Relaxed structures from a DFT study of Mn substituting for Al at the coincidence interface of NiAl(110) with O-terminated α-quartz SiO2(0001)

They can include metastable forms and reference structures, such as a clean host or a free molecule. Learned potentials proposed many of the starting structures, and made any amorphous part.

A periodic cell (Al91MnNi92O96Si40, net moment 5.3 μB), relaxed in r2SCAN with the first 54 atoms held:
320
Lattice="8.5906 0 0 0 20.2483 0 -0.2055 -1.1179 22.9978" pbc="T T T"
Al 0.323 1.729 0.011
Al 5.979 9.548 0.025
Al 0.394 13.598 -0.001
Ni 4.376 11.595 0.145
Ni 4.623 15.631 0.084
Ni 7.573 15.771 0.084
Al 6.074 5.73 0.183
Ni 1.766 19.882 0.2
Ni 4.412 19.917 0.238
Ni 7.407 20.069 0.189
Ni 7.306 3.6 0.286
Ni 2.131 4.267 0.263
Ni 1.568 7.398 0.301
Ni 7.726 11.599 0.334
Ni 4.506 3.777 0.377
Ni 7.671 7.635 0.387
Ni 3.167 9.546 0.438
Ni 1.755 11.624 0.533
O 2.204 10.683 20.132
Si 1.721 12.199 20.113
Si 6.151 -0.818 20.418
Si 1.805 7.101 20.401
Si 5.924 9.851 20.381
Si 6.051 14.707 20.443
Si 1.688 17.089 20.406
Si 5.831 4.633 20.533
Si 1.35 2.234 20.606
O 5.475 0.411 21.19
O 1.165 8.38 21.202
O 6.087 8.532 21.294
O 2.344 15.921 21.348
O 1.01 3.581 21.419
O 5.422 11.062 21.354
O 6.557 13.489 21.383
O 5.229 15.69 21.448
O 6.41 18.176 21.432
O 2.326 6.003 21.451
Al 2.36 9.73 21.535
O 0.728 17.831 21.503
O 6.87 3.853 21.569
O 1.46 12.817 21.64
O 1.416 0.973 21.668
O 4.889 5.296 21.715
Al -0.101 4.444 22.546
Al 3.287 5 22.596
Al 5.874 12.322 22.563
Al 5.809 16.915 22.613
Al 5.644 0.659 22.918
Al 0.334 8.46 22.94
Al 3.006 16.685 22.894
Al 0.069 16.781 22.876
Al 2.833 0.674 22.972
Al 2.891 12.56 22.989
Ni 1.487 14.754 22.977
Ni 4.7 13.742 1.827
Ni 4.661 17.799 1.837
Ni 7.375 17.822 1.77
Ni 7.427 13.747 1.921
Al 3.176 15.755 1.944
Ni 1.738 17.777 1.903
Ni 7.422 1.662 1.997
Al 0.366 3.669 2.025
Al 0.328 15.746 1.971
Al 6.059 15.771 1.98
Al 0.271 19.832 2.037
Ni 1.724 1.571 2.053
Ni 4.566 1.621 2.061
Ni 4.498 5.684 2.068
Ni 7.559 5.664 2.065
Al 3.2 7.748 2.06
Al 6.01 7.662 2.085
Ni 7.482 9.673 2.058
Al 6.05 11.722 2.071
Ni 1.758 13.718 2.098
Al 3.124 19.825 2.116
Al 6.003 19.874 2.052
Al 3.118 3.61 2.247
Al 6.002 3.678 2.199
Ni 1.768 5.714 2.182
Ni 4.723 9.723 2.191
Al 0.375 7.717 2.266
Ni 1.696 9.739 2.318
Al 0.284 11.734 2.321
Al 3.27 11.706 2.253
Al 0.274 17.79 3.918
Al 3.184 17.794 3.942
Ni 1.753 15.771 3.962
Ni 4.623 15.798 3.988
Ni 7.461 15.777 4.009
Al 6.042 17.811 3.96
Ni 4.601 19.827 4.044
Ni 7.461 19.835 4.044
Al 0.284 1.62 4.067
Al 3.143 1.608 4.117
Al 6.035 1.623 4.088
Ni 7.5 3.646 4.098
Al 0.32 5.674 4.144
Al 6.038 5.664 4.107
Ni 4.615 7.681 4.086
Ni 7.447 7.673 4.109
Al 0.301 13.776 4.117
Al 3.22 13.771 4.085
Al 6.038 13.775 4.051
Ni 1.687 19.833 4.059
Ni 1.685 3.642 4.167
Ni 4.591 3.641 4.161
Al 3.167 5.675 4.164
Ni 1.799 7.71 4.172
Al 0.288 9.729 4.223
Al 3.219 9.725 4.206
Al 6.075 9.717 4.165
Ni 1.776 11.742 4.244
Ni 4.67 11.741 4.22
Ni 7.43 11.774 4.229
Ni 1.721 17.837 5.899
Al 3.143 15.801 6.04
Ni 4.575 17.841 5.994
Ni 7.498 17.794 5.981
Al 6.045 19.852 6.045
Ni 1.679 1.629 6.143
Ni 7.487 1.632 6.134
Ni 4.608 1.659 6.109
Ni 7.494 5.697 6.145
Al 6.041 7.697 6.136
Al 0.363 15.787 6.055
Al 6.036 15.801 6.052
Al 0.287 19.848 6.082
Al 3.139 19.867 6.054
Al 0.307 3.676 6.193
Al 3.124 3.66 6.155
Al 6.072 3.656 6.158
Ni 1.721 5.718 6.181
Ni 4.613 5.653 6.154
Al 0.314 7.73 6.167
Al 3.205 7.711 6.157
Ni 4.652 9.73 6.222
Ni 7.47 9.748 6.197
Ni 1.745 9.764 6.225
Al 3.214 11.761 6.227
Ni 1.767 13.759 6.16
Ni 4.622 13.795 6.152
Ni 7.477 13.799 6.186
Al 0.305 11.773 6.259
Al 6.057 11.789 6.252
Al 6.038 17.816 7.947
Ni 7.596 15.816 8.036
Ni 4.484 15.854 8.042
Al 0.355 17.831 7.974
Al 3.086 17.863 7.954
Ni 4.583 19.854 7.998
Ni 7.473 -0.395 8.106
Al 3.144 1.635 8.068
Al 6.049 1.595 8.095
Ni 4.547 3.659 8.12
Al 3.161 5.69 8.149
Al 6.093 5.681 8.11
Ni 1.801 7.74 8.135
Ni 7.441 7.753 8.141
Ni 1.694 -0.358 8.155
Al 0.286 1.638 8.19
Ni 7.552 3.673 8.234
Al 0.286 5.747 8.219
Ni 4.615 7.701 8.157
Al 3.206 9.734 8.182
Al 0.301 9.763 8.23
Al 6.077 9.759 8.196
Al 0.376 13.78 8.208
Al 3.232 13.785 8.191
Al 5.971 13.894 8.246
Ni 1.723 3.683 8.282
Ni 1.814 11.789 8.29
Ni 4.644 11.754 8.284
Ni 7.392 11.84 8.349
Ni 1.799 15.776 8.301
Ni 4.568 17.842 9.747
Ni 6.062 15.911 9.845
Ni 7.442 17.898 9.796
Ni 4.584 1.664 9.931
Ni 1.808 1.643 10.018
Ni 1.756 5.681 10.03
Ni 4.674 5.732 9.963
Ni 4.659 9.672 10.034
Ni 7.458 13.879 9.987
Ni 1.701 17.904 9.981
Ni 5.931 -0.443 10.149
Ni 7.381 1.692 10.066
Al 5.985 3.654 10.052
Ni 7.42 5.631 10.149
Ni 0.332 7.662 10.054
Ni 1.78 9.699 10.053
Ni 1.889 13.757 10.124
Al 3.28 -0.39 10.169
Al 6.085 7.69 10.229
Ni 7.462 9.638 10.153
Al 0.252 15.965 10.278
Al 0.114 -0.332 10.362
Al 3.154 7.682 10.43
Al 3.253 11.654 10.363
Mn 0.384 11.799 10.363
Al 3.309 15.934 10.426
Al 3.247 3.712 10.476
Al 0.389 3.613 10.62
Al 6.049 11.803 10.593
O 4.558 12.384 11.632
O 7.48 11.173 11.699
O 3.143 14.584 11.655
Al 5.976 17.629 11.685
O 0.085 15.318 11.931
Al 5.568 1.018 11.994
Al 0.933 7.972 12.219
Al 1.343 18.404 12.236
O 0.227 -0.425 12.298
O 3.64 4.131 12.257
O 0.637 4.158 12.336
Al 5.26 5.373 12.291
O 7.067 5.57 12.309
O 2.76 7.939 12.304
O 4.478 17.209 12.526
O 7.082 1.489 12.724
Si 3.915 13.536 12.655
O 7.131 17.305 12.942
O 2.715 19.162 12.979
O 4.428 1.688 13.118
O 0.419 9.375 13.069
Si 8.338 5.16 13.199
O 4.976 6.819 13.174
Si 8.101 10.675 13.16
Si 8.154 16.124 13.208
Si 8.232 0.637 13.417
Si 4.002 3.148 13.508
O 5.083 14.3 13.491
Si 3.938 18.31 13.549
Si 3.821 7.812 13.553
O 0.627 6.581 13.699
O 0.392 11.925 13.731
O 2.918 12.731 13.685
O 0.934 17.13 13.659
O 5.179 19.337 13.847
O 5.29 4.148 13.946
O 0.783 1.632 13.972
O 4.424 9.252 13.989
O 6.827 10.38 14.086
O 7.554 15.077 14.3
O 7.78 4.586 14.623
Si 1.719 12.153 14.645
O 7.61 -0.219 14.661
O 2.914 3.072 14.692
O 2.98 7.177 14.781
Si 6.075 14.548 14.765
Si 5.699 9.617 14.92
O 3.349 17.533 14.865
Si 6.129 -0.652 15.143
Si 1.776 17.282 15.118
Si 1.731 2.075 15.191
Si 6.302 4.369 15.236
Si 1.45 6.922 15.171
O 2.003 10.744 15.42
O 6.191 13.127 15.52
O 6.272 8.257 15.591
O 0.93 8.294 15.847
O 1.444 13.249 15.802
O 5.491 15.652 15.797
O 1.488 15.875 15.776
O 2.266 0.717 15.87
O 5.441 0.532 15.991
O 6.163 18.242 15.986
O 1.187 18.511 15.962
O 6.22 3.051 16.128
O 1.398 5.638 16.126
O 5.808 5.661 16.053
O 5.259 10.658 16.062
O 0.97 2.966 16.312
Si 1.544 9.653 16.544
Si 6.043 7.124 16.715
Si 5.717 12.082 16.661
Si 1.522 14.571 16.712
Si 1.744 -0.473 16.824
Si 5.79 16.898 16.79
Si 5.684 1.779 16.968
Si 1.241 4.346 17.101
O 2.841 9.254 17.417
O 4.405 12.598 17.431
O 0.379 10.246 17.496
O 7.389 7.03 17.614
O 4.761 7.478 17.618
O 2.896 14.679 17.553
O 0.511 0.042 17.715
O 4.279 2.167 17.669
O 6.947 11.917 17.674
O 0.217 14.631 17.664
O 7.117 16.636 17.672
O 4.465 17.112 17.703
O 3.021 19.329 17.685
O 6.802 1.388 18.041
O 2.591 4.196 18.016
O -0.102 4.614 17.973
Si 3.864 8.545 18.442
Si 3.848 13.72 18.435
Si 8.059 11.121 18.513
Si 8.178 15.824 18.56
Si 3.896 18.34 18.604
Si 7.959 5.971 18.69
Si 8.076 0.72 18.752
Si 3.614 3.156 18.753
O 0.837 16.71 19.083
O 4.815 9.604 19.201
O 0.363 12.262 19.249
O 5.114 14.411 19.153
O 5.21 19.069 19.156
O 0.654 6.567 19.429
O 0.208 1.936 19.523
O 4.854 3.887 19.504
O 3.044 7.699 19.558
O 7.33 10.199 19.623
O 2.909 13.122 19.581
O 6.749 5.651 19.706
O 7.6 -0.408 19.795
O 2.96 17.92 19.849
O 2.78 2.327 19.856
O 7.429 15.327 19.886

A periodic cell (Al91MnNi92O96Si40, net moment 5.3 μB), relaxed in r2SCAN with the first 54 atoms held:
320
Lattice="8.5906 0 0 0 20.2483 0 -0.2055 -1.1179 22.9978" pbc="T T T"
Al 0.323 1.729 0.011
Al 5.979 9.548 0.025
Al 0.394 13.598 -0.001
Ni 4.376 11.595 0.145
Ni 4.623 15.631 0.084
Ni 7.573 15.771 0.084
Al 6.074 5.73 0.183
Ni 1.766 19.882 0.2
Ni 4.412 19.917 0.238
Ni 7.407 20.069 0.189
Ni 7.306 3.6 0.286
Ni 2.131 4.267 0.263
Ni 1.568 7.398 0.301
Ni 7.726 11.599 0.334
Ni 4.506 3.777 0.377
Ni 7.671 7.635 0.387
Ni 3.167 9.546 0.438
Ni 1.755 11.624 0.533
O 2.204 10.683 20.132
Si 1.721 12.199 20.113
Si 6.151 -0.818 20.418
Si 1.805 7.101 20.401
Si 5.924 9.851 20.381
Si 6.051 14.707 20.443
Si 1.688 17.089 20.406
Si 5.831 4.633 20.533
Si 1.35 2.234 20.606
O 5.475 0.411 21.19
O 1.165 8.38 21.202
O 6.087 8.532 21.294
O 2.344 15.921 21.348
O 1.01 3.581 21.419
O 5.422 11.062 21.354
O 6.557 13.489 21.383
O 5.229 15.69 21.448
O 6.41 18.176 21.432
O 2.326 6.003 21.451
Al 2.36 9.73 21.535
O 0.728 17.831 21.503
O 6.87 3.853 21.569
O 1.46 12.817 21.64
O 1.416 0.973 21.668
O 4.889 5.296 21.715
Al -0.101 4.444 22.546
Al 3.287 5 22.596
Al 5.874 12.322 22.563
Al 5.809 16.915 22.613
Al 5.644 0.659 22.918
Al 0.334 8.46 22.94
Al 3.006 16.685 22.894
Al 0.069 16.781 22.876
Al 2.833 0.674 22.972
Al 2.891 12.56 22.989
Ni 1.487 14.754 22.977
Ni 4.699 13.742 1.826
Ni 4.661 17.801 1.836
Ni 7.375 17.822 1.77
Ni 7.426 13.746 1.919
Al 3.177 15.755 1.944
Ni 1.737 17.775 1.903
Ni 7.422 1.661 1.996
Al 0.365 3.668 2.025
Al 0.327 15.745 1.972
Al 6.058 15.771 1.981
Al 0.27 19.831 2.036
Ni 1.723 1.57 2.052
Ni 4.565 1.62 2.06
Ni 4.498 5.683 2.068
Ni 7.558 5.663 2.064
Al 3.199 7.747 2.06
Al 6.01 7.66 2.085
Ni 7.481 9.673 2.058
Al 6.048 11.722 2.067
Ni 1.759 13.717 2.098
Al 3.122 19.824 2.114
Al 6.002 19.874 2.051
Al 3.117 3.61 2.246
Al 6.002 3.677 2.198
Ni 1.766 5.715 2.183
Ni 4.723 9.72 2.189
Al 3.271 11.704 2.249
Al 0.373 7.717 2.267
Ni 1.696 9.738 2.319
Al 0.284 11.733 2.318
Al 0.273 17.788 3.918
Al 3.181 17.793 3.941
Ni 1.755 15.769 3.961
Ni 4.621 15.8 3.99
Ni 7.456 15.775 4.01
Al 6.04 17.81 3.958
Ni 4.598 19.827 4.041
Ni 7.46 19.834 4.041
Al 0.282 1.619 4.065
Al 3.141 1.608 4.115
Al 6.034 1.622 4.085
Ni 7.498 3.645 4.098
Al 0.317 5.674 4.144
Al 6.037 5.663 4.107
Ni 4.615 7.677 4.087
Ni 7.442 7.674 4.112
Al 0.297 13.775 4.11
Al 3.227 13.771 4.081
Al 6.031 13.776 4.051
Ni 1.685 19.832 4.058
Ni 1.683 3.643 4.166
Ni 4.59 3.641 4.16
Al 3.165 5.674 4.164
Ni 1.799 7.71 4.172
Al 0.28 9.728 4.22
Al 3.224 9.722 4.203
Al 6.071 9.715 4.165
Ni 1.78 11.738 4.236
Ni 4.669 11.741 4.212
Ni 7.42 11.773 4.216
Ni 1.721 17.836 5.901
Al 0.36 15.789 6.049
Al 3.146 15.799 6.046
Ni 4.571 17.841 5.989
Ni 7.494 17.793 5.98
Al 6.043 19.851 6.04
Ni 1.676 1.628 6.141
Ni 7.485 1.631 6.13
Ni 4.606 1.657 6.102
Ni 7.491 5.697 6.146
Al 6.036 7.698 6.143
Ni 1.781 13.762 6.131
Al 6.028 15.797 6.056
Al 0.284 19.847 6.08
Al 3.136 19.866 6.051
Al 0.304 3.675 6.191
Al 3.121 3.659 6.153
Al 6.07 3.655 6.155
Ni 1.718 5.716 6.181
Ni 4.611 5.65 6.155
Al 0.307 7.727 6.162
Al 3.206 7.708 6.157
Ni 4.654 9.731 6.23
Ni 7.455 9.748 6.202
Ni 1.748 9.751 6.203
Al 0.308 11.769 6.233
Al 3.209 11.76 6.219
Al 6.053 11.787 6.248
Ni 4.618 13.788 6.175
Ni 7.462 13.797 6.17
Al 6.028 17.813 7.938
Ni 7.585 15.825 8.03
Al 0.35 17.833 7.974
Al 3.086 17.862 7.955
Ni 4.583 19.853 7.994
Ni 7.464 -0.392 8.1
Al 3.143 1.633 8.062
Al 6.043 1.597 8.088
Ni 4.545 3.659 8.117
Al 6.091 5.681 8.11
Ni 1.792 7.732 8.127
Ni 7.438 7.76 8.148
Al 0.38 13.803 8.136
Ni 4.483 15.844 8.059
Ni 1.692 -0.359 8.152
Al 0.283 1.636 8.187
Ni 7.548 3.672 8.231
Al 0.279 5.746 8.219
Al 3.157 5.687 8.15
Ni 4.612 7.696 8.162
Al 0.306 9.743 8.203
Al 3.191 9.729 8.17
Al 6.069 9.784 8.233
Al 3.216 13.785 8.216
Ni 1.719 3.678 8.277
Ni 1.794 11.782 8.281
Ni 4.613 11.76 8.262
Ni 7.463 11.83 8.306
Al 5.985 13.868 8.277
Ni 1.798 15.784 8.307
Ni 4.57 17.83 9.745
Ni 7.419 17.909 9.786
Ni 4.58 1.668 9.926
Ni 6.068 15.892 9.855
Ni 1.81 1.639 10.013
Ni 1.746 5.661 10.026
Ni 4.675 5.731 9.963
Ni 4.586 9.634 10.036
Ni 1.764 9.724 10.043
Ni 7.576 13.904 9.972
Ni 1.699 17.921 9.982
Ni 5.921 -0.438 10.149
Ni 7.371 1.688 10.056
Al 5.982 3.653 10.05
Ni 0.339 7.654 10.068
Ni 1.769 13.756 10.112
Al 3.284 -0.392 10.163
Ni 7.417 5.63 10.153
Al 6.086 7.698 10.226
Ni 7.51 9.63 10.156
Al 0.333 11.813 10.329
Al 0.249 16.008 10.276
Al 0.106 -0.33 10.363
Al 3.118 7.67 10.425
Al 3.227 11.671 10.371
Al 3.277 15.938 10.445
Al 3.245 3.709 10.48
Mn 6.017 11.844 10.514
Al 0.384 3.6 10.616
O 7.796 11.124 11.636
O 4.341 12.386 11.671
O 3.048 14.638 11.696
Al 5.97 17.672 11.687
O 0.045 15.348 11.917
Al 5.563 1.019 11.991
Al 0.941 7.938 12.241
Al 1.334 18.408 12.244
O 0.221 -0.419 12.297
O 0.641 4.137 12.333
O 3.636 4.129 12.261
Al 5.264 5.356 12.294
O 7.071 5.543 12.31
O 2.766 7.884 12.297
O 4.472 17.219 12.513
O 7.065 1.486 12.745
Si 3.807 13.566 12.685
O 7.127 17.349 12.941
O 2.702 19.159 12.998
O 4.408 1.68 13.104
Si 8.341 5.132 13.202
O 4.995 6.807 13.174
O 0.521 9.329 13.163
Si 8.188 10.622 13.165
Si 8.128 16.147 13.203
Si 8.222 0.635 13.424
Si 3.993 3.139 13.509
O 5.028 14.301 13.488
Si 3.821 7.779 13.552
Si 3.928 18.302 13.554
O 0.626 6.552 13.708
O 0.921 17.126 13.665
O 0.355 11.887 13.85
O 2.836 12.811 13.773
O 6.793 10.307 13.901
O 5.168 19.328 13.856
O 0.771 1.631 13.979
O 5.287 4.13 13.951
O 4.397 9.224 13.993
O 7.512 15.097 14.276
O 7.783 4.552 14.622
O 7.609 -0.235 14.664
O 2.909 3.057 14.697
Si 1.692 12.149 14.729
Si 6.036 14.565 14.746
O 2.982 7.131 14.775
Si 5.712 9.61 14.856
O 3.342 17.507 14.861
Si 6.122 -0.649 15.146
Si 1.771 17.252 15.122
Si 1.726 2.059 15.197
Si 6.3 4.366 15.237
Si 1.453 6.898 15.178
O 2.034 10.731 15.459
O 6.193 13.158 15.515
O 6.297 8.275 15.575
O 5.467 15.671 15.785
O 1.487 15.832 15.762
O 2.255 0.69 15.859
O 0.949 8.268 15.868
O 1.396 13.2 15.917
O 5.441 0.555 15.97
O 5.819 5.681 16.023
O 5.314 10.683 15.982
O 6.145 18.259 16.011
O 1.19 18.474 15.985
O 1.394 5.612 16.13
O 6.21 3.074 16.161
O 0.972 2.942 16.33
Si 1.554 9.632 16.562
Si 5.734 12.091 16.637
Si 6.061 7.138 16.695
Si 1.741 -0.493 16.826
Si 1.516 14.563 16.75
Si 5.775 16.901 16.793
Si 5.683 1.781 16.974
Si 1.24 4.328 17.112
O 2.85 9.238 17.433
O 4.417 12.582 17.423
O 0.382 10.223 17.507
O 7.401 7.023 17.602
O 4.783 7.482 17.61
O 2.907 14.678 17.564
O 0.511 0.027 17.717
O 4.277 2.151 17.681
O 6.96 11.91 17.652
O 0.217 14.649 17.703
O 7.103 16.635 17.672
O 4.454 17.105 17.714
O 3.024 19.329 17.689
O 6.805 1.373 18.036
O 2.592 4.186 18.023
O -0.101 4.604 17.985
Si 3.877 8.53 18.448
Si 3.859 13.704 18.431
Si 8.063 11.118 18.508
Si 8.167 15.848 18.575
Si 3.895 18.339 18.611
Si 7.96 5.969 18.688
Si 8.08 0.713 18.751
Si 3.616 3.148 18.76
O 5.127 14.397 19.149
O 0.828 16.739 19.082
O 4.817 9.599 19.203
O 0.366 12.26 19.245
O 5.213 19.067 19.156
O 0.653 6.569 19.428
O 0.214 1.932 19.518
O 4.858 3.882 19.505
O 3.056 7.682 19.561
O 7.327 10.206 19.623
O 2.918 13.112 19.579
O 6.747 5.653 19.704
O 7.602 -0.409 19.8
O 2.785 2.324 19.867
O 7.424 15.354 19.905
O 2.962 17.923 19.858

A periodic cell (Al91MnNi92O96Si40, net moment 5.2 μB), relaxed in r2SCAN with the first 54 atoms held:
320
Lattice="8.5906 0 0 0 20.2483 0 -0.2055 -1.1179 22.9978" pbc="T T T"
Al 0.323 1.729 0.011
Al 5.979 9.548 0.025
Al 0.394 13.598 -0.001
Ni 4.376 11.595 0.145
Ni 4.623 15.631 0.084
Ni 7.573 15.771 0.084
Al 6.074 5.73 0.183
Ni 1.766 19.882 0.2
Ni 4.412 19.917 0.238
Ni 7.407 20.069 0.189
Ni 7.306 3.6 0.286
Ni 2.131 4.267 0.263
Ni 1.568 7.398 0.301
Ni 7.726 11.599 0.334
Ni 4.506 3.777 0.377
Ni 7.671 7.635 0.387
Ni 3.167 9.546 0.438
Ni 1.755 11.624 0.533
O 2.204 10.683 20.132
Si 1.721 12.199 20.113
Si 6.151 -0.818 20.418
Si 1.805 7.101 20.401
Si 5.924 9.851 20.381
Si 6.051 14.707 20.443
Si 1.688 17.089 20.406
Si 5.831 4.633 20.533
Si 1.35 2.234 20.606
O 5.475 0.411 21.19
O 1.165 8.38 21.202
O 6.087 8.532 21.294
O 2.344 15.921 21.348
O 1.01 3.581 21.419
O 5.422 11.062 21.354
O 6.557 13.489 21.383
O 5.229 15.69 21.448
O 6.41 18.176 21.432
O 2.326 6.003 21.451
Al 2.36 9.73 21.535
O 0.728 17.831 21.503
O 6.87 3.853 21.569
O 1.46 12.817 21.64
O 1.416 0.973 21.668
O 4.889 5.296 21.715
Al -0.101 4.444 22.546
Al 3.287 5 22.596
Al 5.874 12.322 22.563
Al 5.809 16.915 22.613
Al 5.644 0.659 22.918
Al 0.334 8.46 22.94
Al 3.006 16.685 22.894
Al 0.069 16.781 22.876
Al 2.833 0.674 22.972
Al 2.891 12.56 22.989
Ni 1.487 14.754 22.977
Ni 4.7 13.732 1.821
Ni 4.662 17.789 1.836
Ni 7.375 17.811 1.77
Ni 7.426 13.737 1.917
Al 3.176 15.744 1.942
Ni 1.738 17.768 1.903
Ni 7.424 1.649 2.01
Al 0.365 3.654 2.037
Al 0.329 15.735 1.968
Al 6.058 15.759 1.976
Al 0.269 19.821 2.047
Ni 1.722 1.558 2.067
Ni 4.569 1.607 2.079
Ni 4.499 5.672 2.068
Ni 7.556 5.65 2.067
Al 6.011 7.648 2.085
Al 3.2 7.734 2.054
Ni 7.482 9.663 2.057
Al 6.047 11.709 2.067
Ni 1.758 13.706 2.096
Al 3.126 19.814 2.124
Al 6.004 19.862 2.062
Al 6.002 3.659 2.205
Ni 1.77 5.7 2.185
Ni 4.724 9.707 2.189
Al 3.27 11.687 2.249
Al 3.119 3.591 2.254
Al 0.372 7.696 2.267
Ni 1.69 9.719 2.31
Al 0.284 11.716 2.317
Al 0.271 17.768 3.918
Al 3.188 17.77 3.94
Al 6.032 13.745 4.044
Ni 1.753 15.745 3.954
Ni 4.623 15.771 3.981
Ni 7.457 15.751 3.999
Al 6.041 17.788 3.963
Al 0.281 1.591 4.097
Al 3.147 1.58 4.143
Al 6.038 1.592 4.115
Ni 7.494 3.616 4.116
Al 0.319 5.639 4.146
Al 6.037 5.633 4.111
Ni 4.612 7.649 4.079
Ni 7.444 7.643 4.108
Al 0.297 13.747 4.109
Al 3.222 13.743 4.076
Ni 1.688 19.809 4.077
Ni 4.604 19.802 4.065
Ni 7.46 19.81 4.069
Ni 1.687 3.609 4.185
Ni 4.597 3.608 4.178
Al 3.17 5.638 4.17
Ni 1.801 7.677 4.167
Al 0.289 9.696 4.215
Al 3.215 9.691 4.196
Al 6.071 9.683 4.16
Ni 1.776 11.714 4.236
Ni 4.666 11.706 4.216
Ni 7.424 11.74 4.217
Ni 1.723 17.793 5.884
Al 0.359 15.744 6.04
Al 3.141 15.754 6.031
Al 6.036 15.757 6.044
Ni 4.573 17.796 5.999
Ni 7.496 17.757 5.982
Ni 7.488 5.639 6.149
Al 6.037 7.644 6.134
Al 3.202 7.659 6.149
Ni 1.772 13.712 6.147
Al 0.297 19.807 6.114
Al 3.14 19.821 6.078
Al 6.037 19.808 6.086
Ni 1.684 1.584 6.181
Ni 4.622 1.605 6.155
Ni 7.477 1.577 6.191
Al 0.304 3.62 6.221
Al 3.135 3.608 6.182
Al 6.073 3.598 6.191
Ni 4.624 5.601 6.164
Ni 1.718 5.658 6.178
Al 0.313 7.673 6.158
Ni 1.749 9.708 6.215
Ni 4.638 9.678 6.214
Ni 7.468 9.686 6.181
Al 0.299 11.719 6.239
Al 3.21 11.713 6.215
Al 6.055 11.734 6.24
Ni 4.616 13.743 6.15
Ni 7.465 13.746 6.169
Ni 4.492 15.787 8.025
Ni 7.59 15.758 8.022
Al 0.361 17.769 7.956
Al 3.086 17.79 7.955
Al 6.035 17.759 7.959
Al 3.151 1.579 8.099
Al 3.161 5.636 8.136
Al 6.087 5.615 8.137
Ni 1.796 7.685 8.128
Ni 4.605 7.66 8.14
Ni 7.446 7.671 8.132
Ni 4.547 19.78 8.051
Ni 7.475 19.782 8.133
Al 6.051 1.529 8.203
Al 0.292 1.573 8.237
Ni 4.565 3.597 8.175
Al 0.295 5.684 8.222
Al 0.294 9.693 8.2
Al 3.194 9.682 8.187
Al 6.073 9.694 8.168
Al 0.366 13.726 8.151
Al 3.22 13.723 8.195
Al 5.966 13.827 8.234
Ni 1.733 19.829 8.222
Ni 1.733 3.623 8.316
Ni 7.547 3.602 8.28
Ni 1.8 11.726 8.258
Ni 4.636 11.702 8.262
Ni 7.4 11.768 8.348
Ni 1.783 15.702 8.283
Ni 6.077 15.827 9.845
Ni 4.558 17.745 9.76
Ni 7.468 17.816 9.79
Ni 7.498 13.807 9.942
Ni 4.519 1.542 10.003
Ni 1.782 5.66 10.028
Ni 4.638 5.746 9.967
Ni 4.676 9.659 10.018
Ni 1.69 17.793 9.953
Ni 1.837 1.57 10.059
Ni 7.436 5.653 10.137
Ni 0.343 7.656 10.059
Ni 7.452 9.609 10.09
Ni 1.729 9.725 10.052
Ni 1.794 13.653 10.103
Ni 7.446 1.609 10.168
Mn 6.008 3.604 10.192
Al 6.071 7.68 10.223
Ni 5.923 19.719 10.164
Al 0.158 -0.424 10.328
Al 3.261 11.628 10.346
Al 0.305 11.755 10.326
Al 3.297 15.807 10.349
Al 0.245 15.855 10.313
Al 3.136 7.695 10.427
Al 3.276 3.671 10.484
Al 3.298 19.717 10.451
Al 0.398 3.594 10.594
Al 6.045 11.738 10.569
O 4.571 12.352 11.626
O 7.631 11.313 11.702
O 3.155 14.541 11.653
Al 6.004 17.495 11.66
O 0.193 15.334 12.02
Al 5.521 0.889 12.079
Al 0.939 8.047 12.209
Al 1.37 18.343 12.177
O 0.33 -0.447 12.31
O 3.642 4.13 12.264
O 0.655 4.2 12.298
Al 5.23 5.421 12.278
O 7.05 5.548 12.269
O 2.765 7.967 12.304
O 2.92 19.191 12.531
O 7.134 1.43 12.555
Si 3.946 13.514 12.652
O 4.62 17.159 12.701
O 7.237 17.376 12.889
O 0.46 9.438 13.102
O 4.504 1.734 13.202
Si 8.34 5.185 13.164
O 4.997 6.864 13.184
Si 8.145 10.741 13.184
Si 8.21 16.176 13.236
Si 8.283 0.653 13.35
Si 4.028 18.422 13.44
Si 4.019 3.186 13.536
O 5.131 14.278 13.475
Si 3.822 7.84 13.556
O 0.607 6.613 13.683
O 2.959 12.72 13.702
O 0.995 17.226 13.679
O 5.233 19.515 13.728
O 0.401 11.972 13.829
O 0.786 1.697 13.913
O 5.274 4.214 13.972
O 4.409 9.279 14.012
O 6.801 10.413 13.997
O 7.564 15.181 14.348
O 7.636 -0.138 14.627
O 7.788 4.593 14.585
O 2.911 3.093 14.702
Si 1.762 12.185 14.688
O 2.973 7.181 14.767
Si 6.085 14.598 14.763
O 3.293 17.937 14.805
Si 5.708 9.665 14.898
Si 6.154 -0.577 15.09
Si 1.816 17.387 15.136
Si 1.713 2.101 15.169
Si 6.318 4.412 15.233
Si 1.44 6.942 15.153
O 2.034 10.775 15.461
O 6.301 8.323 15.597
O 6.241 13.2 15.55
O 1.724 15.916 15.701
O 2.207 0.701 15.808
O 0.935 8.316 15.839
O 1.52 13.304 15.829
O 5.443 15.703 15.766
O 6.144 18.267 15.85
O 5.463 0.564 15.987
O 5.863 5.715 16.049
O 5.288 10.726 16.028
O 6.23 3.09 16.125
O 1.384 5.654 16.105
O 1.14 18.49 16.082
O 0.959 2.978 16.304
Si 1.54 9.671 16.554
Si 6.066 7.181 16.713
Si 5.727 12.14 16.66
Si 1.573 14.653 16.695
Si 5.758 16.967 16.733
Si 1.702 -0.428 16.848
Si 5.674 1.825 16.963
Si 1.226 4.368 17.087
O 2.824 9.263 17.44
O 4.391 12.658 17.392
O 0.356 10.265 17.484
O 0.199 14.779 17.538
O 4.252 2.21 17.628
O 7.394 7.085 17.64
O 4.761 7.506 17.595
O 2.876 14.741 17.64
O 4.408 17.225 17.596
O 2.977 -0.807 17.747
O 0.457 0.129 17.686
O 6.926 11.95 17.704
O 7.055 16.727 17.67
O -0.126 4.642 17.944
O 2.567 4.221 18.015
O 6.752 1.438 18.078
Si 3.861 8.55 18.445
Si 3.841 13.737 18.448
Si 8.051 11.141 18.515
Si 8.143 15.894 18.523
Si 3.87 18.395 18.591
Si 3.597 3.179 18.742
Si 7.951 5.991 18.689
Si 8.038 0.763 18.762
O 0.805 16.75 19.088
O 4.815 9.607 19.201
O 0.373 12.283 19.233
O 5.109 14.42 19.159
O 5.206 19.07 19.156
O 0.654 6.559 19.433
O 0.182 1.96 19.545
O 4.843 3.892 19.504
O 3.048 7.69 19.556
O 7.331 10.213 19.627
O 2.93 13.1 19.591
O 6.741 5.652 19.699
O 7.591 -0.4 19.781
O 2.766 2.326 19.831
O 7.417 15.316 19.832
O 2.96 17.907 19.828
